Relaxed structures from a DFT study of the reaction Si-CH3 + HF → Si-F + CH4 of one molecule with one Si-CH3 bond in organosilicate glass (SiCOH) with one methyl group to three Si (modelled as Si30C10O55H30)

They can include metastable forms, forms that only their symmetry keeps from distorting, and reference structures, such as a clean host or a free molecule. Many lattices were held, and may come from another functional. Learned potentials proposed many of the starting structures, and made any amorphous part.

A cell of the film with the gas or its products, at a minimum along the reaction's path (10 C, 1 F, 31 H, 55 O and 30 Si atoms), relaxed in r2SCAN+rVV10:
127
Lattice="12.0529 -0.1665 0.149 -0.1665 11.8521 0.194 0.1479 0.1981 12.4905" pbc="T T T"
O 10.394 0.088 0.25
H 2.864 3.985 0.522
O 3.772 9.145 0.54
C 8.359 9.469 0.511
H 9.433 9.66 0.539
O 4.19 1.199 0.667
Si 2.605 1.568 0.7
Si 8.727 5.392 0.766
H 7.862 10.307 1.006
H 1.246 3.567 1.123
O 5.667 7.388 1.127
H 8.152 8.571 1.096
O 6.627 2.107 1.162
C 2.31 3.314 1.189
H 10.263 7.252 1.22
O 9.287 2.154 1.418
O 1.835 0.53 1.72
Si 10.084 0.777 1.677
Si 5.415 1.185 1.693
O 7.914 4.346 1.717
H 2.804 6.338 1.651
Si 4.389 8.209 1.722
C 9.719 6.516 1.819
Si 7.886 2.764 1.949
O 5.793 11.527 2.132
H 2.649 3.502 2.213
H 10.451 5.909 2.361
C 3.141 7.051 2.41
O 11.441 1.093 2.51
H 9.11 7.047 2.557
O 8.96 11.626 2.684
H 2.267 7.596 2.778
Si 0.711 0.46 2.882
O 4.936 9.153 2.938
O 4.876 1.748 3.131
H 3.566 6.483 3.244
H 11.72 7.718 3.174
Si 5.654 10.506 3.392
O 0.085 10.795 3.413
O 7.747 2.42 3.51
O 7.144 10.204 3.963
Si 8.556 10.988 4.111
O 1.301 1.142 4.223
C 11.71 7.921 4.246
H 0.647 7.851 4.501
O 9.707 9.956 4.54
O 4.776 11.284 4.541
Si 4.913 1.043 4.594
Si 11.316 9.673 4.607
H 10.982 7.249 4.713
O 8.572 0.366 4.974
Si 7.765 1.78 4.981
O 6.226 1.508 5.418
O 3.641 1.586 5.433
H 6.232 7.711 5.45
Si 2.005 1.473 5.643
H 1.551 3.892 5.654
O 8.48 2.841 5.937
H 6.864 6.13 5.951
H 5.131 6.44 6.033
H 4.225 3.082 6.138
O 11.765 10.039 6.118
C 6.115 6.897 6.173
C 1.362 3.046 6.322
F 4.451 3.959 6.416
H 0.281 2.962 6.48
O 1.8 0.271 6.696
H 11.972 6.643 7.029
H 1.828 3.264 7.288
Si 8.899 3.24 7.436
O 9.705 4.639 7.404
H 0.741 5.435 7.639
Si 11.293 10.116 7.655
C 0.046 6.259 7.817
Si 6.315 7.508 7.89
O 3.195 10.248 7.942
O 10.481 11.485 7.911
O 9.849 2.066 8.043
O 7.763 8.248 8.049
O 10.356 8.855 7.994
O 5.181 8.616 8.238
Si 1.92 11.203 8.175
O 8.081 0.079 8.287
O 7.564 3.352 8.333
H 3.582 4.691 8.418
O 0.592 10.287 8.41
Si 9.616 0.54 8.536
H 0.501 6.942 8.541
Si 10.486 5.474 8.584
Si 9.15 8.215 8.866
Si 4.465 9.889 8.891
O 5.42 11.199 8.914
O 6.204 6.282 8.959
O 9.549 6.677 9.146
H 3.089 6.204 9.198
O 2.386 0.272 9.288
C 3.559 5.23 9.371
Si 6.724 11.847 9.602
O 10.67 4.445 9.818
Si 7.147 3.012 9.864
O 6.605 1.49 9.958
Si 5.27 5.443 9.994
O 9.828 0.456 10.142
H 2.938 4.668 10.076
O 9.016 9.067 10.235
O 5.972 4.006 10.301
O 3.959 9.532 10.381
O 0.21 0.337 10.662
H 1.28 8.007 10.668
Si 1.807 0.253 10.802
O 8.474 3.196 10.787
O 7.186 10.923 10.835
Si 9.981 3.727 11.082
O 6.663 8.413 11.229
Si 10.901 0.866 11.273
Si 7.856 9.524 11.297
O 10.963 2.476 11.411
O 5.244 6.229 11.433
H 2.473 7.012 11.526
C 1.901 7.944 11.568
O 2.268 1.538 11.657
Si 3.004 9.412 11.686
O 2.09 10.76 11.761
Si 6.368 7.128 12.166
O 9.911 4.777 12.302
O 7.767 6.337 12.341
H 1.228 7.894 12.431

A cell of the film with the gas or its products, at a minimum along the reaction's path (10 C, 1 F, 31 H, 55 O and 30 Si atoms), relaxed in r2SCAN+rVV10:
127
Lattice="12.0529 -0.1665 0.149 -0.1665 11.8521 0.194 0.1479 0.1981 12.4905" pbc="T T T"
O 10.473 0.086 0.325
H 2.667 4.022 0.493
O 3.797 9.139 0.503
C 8.309 9.505 0.554
H 9.384 9.685 0.596
O 4.165 1.344 0.828
Si 2.559 1.606 0.766
Si 8.734 5.391 0.84
H 1.035 3.499 0.949
H 7.814 10.368 1.004
C 2.103 3.343 1.142
O 5.623 7.339 1.155
H 10.234 7.312 1.168
H 8.079 8.634 1.174
O 6.608 2.201 1.288
O 9.275 2.122 1.462
Si 10.114 0.772 1.741
H 2.716 6.407 1.671
Si 4.366 8.214 1.718
O 1.825 0.551 1.792
Si 5.413 1.255 1.81
C 9.734 6.581 1.809
O 8.004 4.361 1.876
Si 7.921 2.773 2.056
H 2.312 3.622 2.179
O 5.796 11.594 2.19
H 10.503 6.009 2.338
C 3.076 7.119 2.42
O 11.442 1.123 2.603
H 9.142 7.118 2.557
O 9.008 11.592 2.728
H 2.223 7.707 2.772
O 4.941 9.182 2.901
Si 0.716 0.492 2.973
H 11.802 7.729 3.209
O 4.912 1.769 3.3
H 3.47 6.536 3.258
Si 5.691 10.499 3.396
O 0.096 10.823 3.499
O 7.79 2.364 3.603
H 4.328 3.294 3.573
F 3.926 4.125 3.814
O 7.184 10.141 3.92
Si 8.589 10.921 4.131
O 1.312 1.185 4.299
C 11.785 7.918 4.284
H 0.724 7.856 4.538
O 9.73 9.88 4.563
O 4.87 11.239 4.601
H 11.066 7.229 4.738
Si 11.348 9.656 4.663
Si 4.961 0.975 4.751
O 8.587 0.269 5.023
Si 7.82 1.7 5.065
O 6.287 1.458 5.541
H 6.278 7.752 5.46
O 3.66 1.393 5.558
Si 2.04 1.49 5.721
H 1.895 3.931 5.661
O 8.586 2.738 6.008
H 6.935 6.186 5.964
H 5.189 6.461 6
C 6.162 6.932 6.176
O 11.759 10.015 6.184
C 1.537 3.141 6.328
H 0.446 3.204 6.397
O 1.672 0.34 6.799
H 11.962 6.649 7.085
H 1.949 3.313 7.328
Si 8.953 3.191 7.503
O 9.736 4.602 7.459
H 0.737 5.449 7.702
Si 11.307 10.094 7.725
C 0.037 6.271 7.876
Si 6.316 7.54 7.901
O 3.196 10.307 7.899
O 10.495 11.458 8.001
O 7.755 8.285 8.098
O 10.367 8.834 8.066
O 9.897 2.05 8.176
O 5.163 8.636 8.222
Si 1.905 11.224 8.211
O 8.103 0.079 8.34
O 7.584 3.313 8.351
H 3.638 4.661 8.369
O 0.613 10.261 8.47
Si 9.638 0.514 8.631
Si 10.482 5.471 8.638
H 0.486 6.96 8.598
Si 9.141 8.209 8.917
Si 4.452 9.923 8.861
O 5.426 11.22 8.89
O 6.194 6.299 8.955
H 3.096 6.168 9.124
O 9.507 6.657 9.169
O 2.42 0.249 9.341
C 3.58 5.205 9.319
Si 6.719 11.838 9.623
Si 7.154 2.997 9.886
O 10.671 4.466 9.891
O 6.609 1.477 10.001
H 2.944 4.628 9.999
Si 5.274 5.44 9.986
O 9.821 0.409 10.241
O 5.975 4.003 10.283
O 9.012 9.044 10.298
O 3.937 9.568 10.349
H 1.327 7.953 10.63
O 0.231 0.372 10.68
Si 1.822 0.228 10.844
O 8.467 3.2 10.821
O 7.137 10.879 10.843
Si 9.972 3.727 11.136
Si 10.919 0.861 11.335
O 6.669 8.362 11.275
Si 7.832 9.503 11.337
O 5.227 6.206 11.431
O 10.949 2.473 11.458
H 2.541 6.978 11.487
C 1.945 7.895 11.533
O 2.326 1.484 11.713
Si 3.006 9.393 11.666
O 2.047 10.706 11.782
Si 6.347 7.08 12.206
O 9.898 4.757 12.372
O 7.722 6.258 12.418
H 1.269 7.82 12.392

A cell of the film with the gas or its products, at a minimum along the reaction's path (10 C, 1 F, 31 H, 55 O and 30 Si atoms), relaxed in r2SCAN+rVV10:
127
Lattice="12.0529 -0.1665 0.149 -0.1665 11.8521 0.194 0.1479 0.1981 12.4905" pbc="T T T"
O 10.489 0.041 0.328
O 3.937 9.084 0.58
C 8.424 9.455 0.628
H 3.022 3.961 0.652
H 9.504 9.603 0.682
O 4.348 1.173 0.773
Si 8.863 5.36 0.842
Si 2.766 1.545 0.867
H 7.95 10.33 1.077
O 5.783 7.297 1.213
H 10.347 7.285 1.178
H 8.161 8.589 1.239
O 6.773 2.121 1.262
C 2.482 3.298 1.337
H 1.417 3.549 1.287
O 9.432 2.115 1.523
Si 10.228 0.734 1.761
Si 5.582 1.167 1.792
H 2.887 6.345 1.77
C 9.86 6.546 1.819
Si 4.529 8.168 1.788
O 2.05 0.526 1.948
O 8.103 4.332 1.855
Si 8.043 2.745 2.06
O 5.993 11.515 2.208
H 10.637 5.976 2.338
H 2.836 3.5 2.353
O 11.61 1.05 2.549
C 3.249 7.067 2.508
H 9.27 7.073 2.575
O 9.142 11.579 2.8
H 2.394 7.65 2.863
Si 0.846 0.449 3.026
O 5.112 9.128 2.97
O 5.034 1.704 3.235
H 11.853 7.708 3.265
H 11.282 3.581 3.364
H 3.656 6.507 3.356
Si 5.846 10.464 3.446
O 7.887 2.37 3.611
O 0.242 10.778 3.554
O 7.329 10.125 4.017
H 0.116 4.922 4.226
Si 8.716 10.938 4.217
C 11.851 7.891 4.342
O 1.304 1.163 4.407
C 11.338 4.047 4.351
H 10.402 4.564 4.571
H 0.784 7.791 4.588
O 4.986 11.221 4.611
Si 5.061 0.975 4.688
Si 11.479 9.64 4.737
O 9.872 9.929 4.685
H 11.114 7.221 4.795
O 8.683 0.309 5.077
Si 7.889 1.728 5.081
H 11.508 3.274 5.102
O 3.739 1.378 5.487
O 6.35 1.475 5.527
H 6.449 7.729 5.54
Si 2.158 1.424 5.744
O 8.604 2.792 6.031
H 7.032 6.137 6.059
H 5.296 6.489 6.068
F 1.792 2.884 6.237
C 6.287 6.916 6.255
O 11.945 9.981 6.25
O 1.821 0.395 6.92
H 0.008 6.773 6.939
Si 9.003 3.199 7.53
O 9.771 4.616 7.505
H 0.767 5.291 7.548
C 0.157 6.156 7.83
Si 11.426 10.098 7.772
Si 6.43 7.517 7.984
O 3.296 10.308 7.998
O 10.588 11.461 7.967
O 10.485 8.842 8.12
O 9.961 2.043 8.155
O 7.879 8.241 8.193
O 5.277 8.623 8.288
Si 2.022 11.244 8.324
O 8.196 0.054 8.374
O 7.65 3.293 8.408
H 3.692 4.549 8.508
Si 9.734 0.508 8.617
H 0.712 6.751 8.561
O 0.707 10.31 8.554
Si 10.602 5.432 8.659
Si 4.559 9.898 8.944
O 6.281 6.267 9.021
Si 9.282 8.189 8.988
O 5.533 11.191 8.988
H 3.187 6.097 9.203
O 9.69 6.65 9.236
C 3.672 5.142 9.428
O 2.542 0.25 9.463
Si 6.841 11.813 9.689
O 10.798 4.411 9.898
Si 7.262 2.971 9.951
O 6.726 1.449 10.07
Si 5.374 5.403 10.062
O 9.961 0.394 10.218
H 3.05 4.604 10.152
O 6.095 3.979 10.378
O 9.152 9.014 10.373
O 4.037 9.522 10.425
H 1.389 7.976 10.749
O 0.339 0.294 10.778
O 8.597 3.165 10.856
O 7.293 10.864 10.904
Si 1.931 0.216 10.964
Si 10.107 3.687 11.156
O 6.783 8.353 11.323
Si 11.018 0.819 11.358
Si 7.964 9.478 11.402
O 11.076 2.429 11.486
O 5.336 6.191 11.497
H 2.604 6.971 11.567
C 2.027 7.899 11.636
Si 3.127 9.371 11.758
O 2.36 1.489 11.853
O 2.21 10.711 11.904
Si 6.479 7.059 12.244
O 10.038 4.729 12.383
O 7.862 6.241 12.412
H 1.37 7.829 12.51

A cell of the film after the reaction, with the volatile product taken out (9 C, 1 F, 27 H, 55 O and 30 Si atoms), relaxed in r2SCAN+rVV10:
122
Lattice="12.0529 -0.1665 0.149 -0.1665 11.8521 0.194 0.1479 0.1981 12.4905" pbc="T T T"
O 10.514 0.049 0.335
H 3.074 3.946 0.648
O 3.933 9.102 0.598
C 8.448 9.447 0.62
H 9.527 9.599 0.66
O 4.339 1.124 0.767
Si 8.836 5.349 0.844
Si 2.766 1.537 0.864
H 7.975 10.313 1.086
O 6.768 2.054 1.247
O 5.775 7.299 1.2
H 8.198 8.57 1.222
C 2.526 3.294 1.339
H 1.467 3.569 1.3
H 10.341 7.238 1.301
O 9.422 2.11 1.518
H 2.888 6.331 1.736
Si 10.229 0.737 1.766
Si 5.572 1.114 1.786
O 8.039 4.299 1.805
Si 4.522 8.161 1.79
O 2.028 0.53 1.938
C 9.801 6.496 1.896
Si 8.018 2.717 2.041
O 5.976 11.463 2.208
H 2.896 3.487 2.351
H 10.537 5.903 2.45
C 3.237 7.05 2.484
O 11.594 1.063 2.579
H 9.177 7.019 2.627
H 2.375 7.627 2.83
O 9.139 11.571 2.791
Si 0.838 0.455 3.03
O 5.106 9.09 2.997
O 5.032 1.661 3.228
H 3.632 6.485 3.334
H 11.844 7.712 3.261
Si 5.846 10.429 3.459
O 7.874 2.367 3.6
O 0.241 10.781 3.554
O 7.337 10.101 4.014
Si 8.717 10.929 4.208
C 11.861 7.893 4.338
O 1.311 1.165 4.408
H 0.803 7.801 4.565
O 5.002 11.193 4.631
Si 5.067 0.95 4.691
Si 11.483 9.64 4.737
O 9.876 9.926 4.682
H 11.137 7.218 4.805
O 8.68 0.304 5.063
Si 7.89 1.725 5.071
O 3.746 1.357 5.488
O 6.353 1.469 5.525
H 6.406 7.783 5.532
Si 2.165 1.42 5.744
O 8.619 2.786 6.018
H 7.023 6.193 6.015
H 5.282 6.516 6.057
F 1.812 2.885 6.232
C 6.268 6.956 6.236
O 11.947 9.982 6.251
O 1.819 0.395 6.922
H 0.021 6.805 6.965
Si 9.019 3.197 7.517
O 9.796 4.609 7.495
H 0.789 5.331 7.584
Si 11.432 10.096 7.774
C 0.161 6.185 7.855
Si 6.429 7.532 7.972
O 3.304 10.314 8.002
O 10.594 11.457 7.981
O 10.491 8.838 8.117
O 9.967 2.04 8.152
O 7.879 8.256 8.173
O 5.275 8.626 8.306
Si 2.026 11.246 8.326
O 8.202 0.052 8.379
O 7.666 3.299 8.395
H 3.688 4.572 8.489
Si 9.739 0.508 8.624
H 0.694 6.786 8.599
O 0.714 10.305 8.555
Si 10.602 5.44 8.658
O 6.294 6.271 8.998
Si 9.277 8.193 8.976
Si 4.561 9.907 8.957
O 5.539 11.195 9
H 3.201 6.127 9.181
O 9.671 6.649 9.221
C 3.675 5.167 9.408
O 2.547 0.253 9.463
Si 6.848 11.821 9.695
Si 7.269 2.982 9.937
O 10.798 4.426 9.903
Si 5.38 5.415 10.04
O 6.735 1.461 10.064
H 3.048 4.638 10.134
O 9.958 0.405 10.227
O 6.094 3.987 10.353
O 9.145 9.022 10.359
O 4.036 9.539 10.438
O 0.339 0.309 10.764
H 1.395 7.991 10.757
O 8.595 3.184 10.853
O 7.3 10.883 10.92
Si 1.929 0.226 10.961
Si 10.105 3.701 11.159
O 6.778 8.372 11.319
Si 11.022 0.831 11.361
Si 7.968 9.488 11.398
O 11.072 2.442 11.49
O 5.345 6.201 11.476
H 2.611 6.986 11.572
C 2.031 7.912 11.646
O 2.355 1.502 11.848
Si 3.126 9.387 11.772
O 2.204 10.725 11.912
Si 6.478 7.072 12.232
O 10.033 4.741 12.389
O 7.868 6.265 12.401
H 1.373 7.836 12.518

A cell of the film after the reaction, with the volatile product taken out (9 C, 1 F, 27 H, 55 O and 30 Si atoms), relaxed in r2SCAN+rVV10:
122
Lattice="12.0529 -0.1665 0.149 -0.1665 11.8521 0.194 0.1479 0.1981 12.4905" pbc="T T T"
O 10.433 0.094 0.15
O 3.854 9.147 0.402
C 8.37 9.492 0.416
H 2.983 4.003 0.452
H 9.448 9.653 0.452
O 4.263 1.185 0.588
Si 2.688 1.591 0.658
Si 8.759 5.397 0.656
H 7.892 10.353 0.888
O 5.695 7.349 1.013
H 8.13 8.612 1.016
O 6.684 2.124 1.075
C 2.437 3.345 1.138
H 1.376 3.613 1.097
H 10.273 7.288 1.072
O 9.341 2.159 1.329
H 2.802 6.385 1.548
Si 10.143 0.784 1.579
Si 5.493 1.177 1.609
O 7.974 4.358 1.639
Si 4.441 8.212 1.599
O 1.93 0.577 1.711
C 9.74 6.555 1.683
Si 7.944 2.774 1.864
O 5.899 11.525 2.026
H 2.803 3.535 2.153
H 10.481 5.964 2.232
C 3.156 7.102 2.295
O 11.506 1.107 2.397
H 9.13 7.09 2.417
H 2.297 7.681 2.647
O 9.046 11.619 2.598
Si 0.76 0.496 2.824
O 5.019 9.148 2.803
O 4.952 1.719 3.052
H 3.554 6.535 3.143
H 11.768 7.751 3.069
Si 5.762 10.483 3.271
O 0.162 10.821 3.35
O 7.804 2.417 3.422
O 7.252 10.144 3.824
Si 8.633 10.971 4.015
C 11.781 7.936 4.145
O 1.261 1.198 4.195
H 0.721 7.844 4.377
O 4.921 11.248 4.445
Si 4.991 1.004 4.513
Si 11.402 9.684 4.536
O 9.795 9.967 4.477
H 11.054 7.264 4.612
O 8.6 0.341 4.875
Si 7.817 1.767 4.89
O 3.674 1.412 5.318
O 6.28 1.518 5.344
H 6.317 7.791 5.337
Si 2.087 1.457 5.547
O 8.553 2.819 5.84
H 6.902 6.193 5.832
H 5.169 6.553 5.879
F 1.71 2.916 6.036
C 6.165 6.973 6.049
O 11.861 10.034 6.05
O 1.736 0.422 6.714
H 12.006 6.684 6.94
Si 8.941 3.239 7.34
O 9.712 4.655 7.31
H 0.706 5.362 7.395
Si 11.344 10.141 7.573
C 0.085 6.219 7.674
Si 6.341 7.564 7.778
O 3.216 10.345 7.808
O 10.509 11.503 7.784
O 10.401 8.883 7.909
O 9.891 2.087 7.982
O 7.795 8.283 7.967
O 5.196 8.668 8.108
Si 1.939 11.281 8.124
O 8.121 0.103 8.191
O 7.583 3.341 8.21
H 3.612 4.606 8.3
Si 9.66 0.551 8.44
H 0.622 6.806 8.425
O 0.625 10.345 8.357
Si 10.521 5.483 8.473
O 6.205 6.312 8.816
Si 9.192 8.236 8.773
Si 4.48 9.947 8.758
O 5.456 11.239 8.792
H 3.104 6.149 9.006
O 9.596 6.697 9.032
C 3.591 5.194 9.225
O 2.46 0.298 9.254
Si 6.759 11.865 9.498
O 10.708 4.468 9.718
Si 7.182 3.021 9.751
O 6.637 1.502 9.872
H 2.972 4.649 9.946
Si 5.294 5.454 9.858
O 9.886 0.433 10.041
O 6.013 4.03 10.173
O 9.056 9.071 10.151
O 3.965 9.582 10.243
O 0.269 0.361 10.588
H 1.306 8.057 10.562
O 8.509 3.214 10.668
O 7.206 10.921 10.72
Si 1.862 0.281 10.76
Si 10.017 3.739 10.972
O 6.698 8.409 11.125
Si 10.944 0.873 11.175
Si 7.883 9.53 11.198
O 10.989 2.483 11.3
O 5.257 6.244 11.292
H 2.518 7.04 11.369
C 1.946 7.969 11.447
O 2.31 1.56 11.629
Si 3.05 9.437 11.575
O 2.14 10.782 11.713
Si 6.394 7.114 12.045
O 9.946 4.778 12.201
O 7.781 6.302 12.217
H 1.29 7.896 12.322

A cell of the film after the gas was taken out (10 C, 30 H, 55 O and 30 Si atoms), relaxed in r2SCAN+rVV10:
125
Lattice="12.0529 -0.1665 0.149 -0.1665 11.8521 0.194 0.1479 0.1981 12.4905" pbc="T T T"
O 10.365 0.078 0.24
H 2.896 3.968 0.549
O 3.788 9.123 0.515
C 8.321 9.474 0.528
H 9.396 9.656 0.567
O 4.193 1.171 0.683
Si 2.613 1.555 0.76
Si 8.715 5.381 0.757
H 7.825 10.321 1.007
O 5.649 7.341 1.121
H 8.097 8.584 1.12
O 6.617 2.11 1.166
C 2.345 3.311 1.231
H 1.283 3.574 1.179
H 10.229 7.267 1.189
O 9.277 2.138 1.421
Si 10.084 0.765 1.674
Si 5.422 1.167 1.706
O 7.917 4.339 1.724
H 2.771 6.35 1.662
Si 4.39 8.196 1.71
O 1.873 0.539 1.821
C 9.696 6.528 1.795
Si 7.881 2.755 1.954
O 5.829 11.515 2.126
H 2.702 3.505 2.248
H 10.437 5.934 2.339
C 3.121 7.068 2.411
O 11.452 1.089 2.482
H 9.085 7.058 2.532
O 8.992 11.602 2.7
H 2.257 7.634 2.771
Si 0.697 0.473 2.932
O 4.959 9.139 2.912
O 4.883 1.715 3.147
H 11.706 7.734 3.158
H 3.534 6.503 3.252
Si 5.694 10.481 3.378
O 0.083 10.8 3.448
O 7.74 2.405 3.513
O 7.184 10.146 3.932
Si 8.57 10.964 4.121
C 11.709 7.914 4.235
O 1.188 1.174 4.298
H 0.647 7.826 4.474
O 4.848 11.247 4.546
Si 4.908 1.005 4.613
Si 11.331 9.662 4.636
O 9.724 9.953 4.59
H 10.98 7.238 4.694
O 8.541 0.341 4.976
Si 7.748 1.762 4.983
O 3.595 1.424 5.411
O 6.211 1.515 5.435
H 6.277 7.775 5.444
H 1.733 3.938 5.599
Si 1.993 1.49 5.673
O 8.486 2.822 5.927
H 6.883 6.185 5.944
H 5.145 6.524 5.99
C 6.136 6.957 6.159
O 11.799 9.987 6.152
C 1.482 3.135 6.299
H 0.397 3.146 6.458
O 1.692 0.36 6.792
H 11.95 6.668 7.035
H 1.963 3.343 7.259
Si 8.908 3.223 7.423
O 9.709 4.626 7.394
H 0.725 5.458 7.638
Si 11.302 10.102 7.679
C 0.025 6.278 7.819
Si 6.304 7.554 7.887
O 3.175 10.311 7.921
O 10.469 11.466 7.893
O 9.858 2.056 8.038
O 10.36 8.845 8.03
O 7.745 8.296 8.078
O 5.144 8.638 8.221
Si 1.892 11.246 8.214
O 8.077 0.078 8.276
O 7.567 3.341 8.315
H 3.631 4.641 8.365
Si 9.616 0.529 8.524
H 0.473 6.959 8.55
O 0.585 10.299 8.457
Si 10.47 5.474 8.578
O 6.19 6.301 8.927
Si 9.139 8.215 8.885
Si 4.436 9.922 8.871
O 5.415 11.212 8.901
H 3.091 6.158 9.103
O 9.505 6.662 9.127
C 3.578 5.198 9.307
O 2.398 0.269 9.35
Si 6.723 11.845 9.592
Si 7.155 3.006 9.85
O 10.667 4.453 9.817
O 6.609 1.488 9.954
H 2.948 4.63 9.998
Si 5.275 5.445 9.965
O 9.825 0.443 10.129
O 5.985 4.015 10.272
O 9.016 9.041 10.27
O 3.926 9.561 10.359
H 1.28 8.003 10.648
O 0.199 0.32 10.674
O 8.476 3.193 10.774
O 7.179 10.909 10.818
Si 1.792 0.239 10.853
Si 9.982 3.722 11.076
O 6.648 8.403 11.233
Si 10.889 0.855 11.269
Si 7.841 9.516 11.307
O 10.958 2.467 11.399
O 5.224 6.226 11.401
H 2.49 7.001 11.477
C 1.908 7.925 11.543
O 2.224 1.515 11.736
Si 2.996 9.405 11.679
O 2.067 10.737 11.804
Si 6.354 7.107 12.155
O 9.906 4.766 12.301
O 7.745 6.302 12.322
H 1.242 7.85 12.409
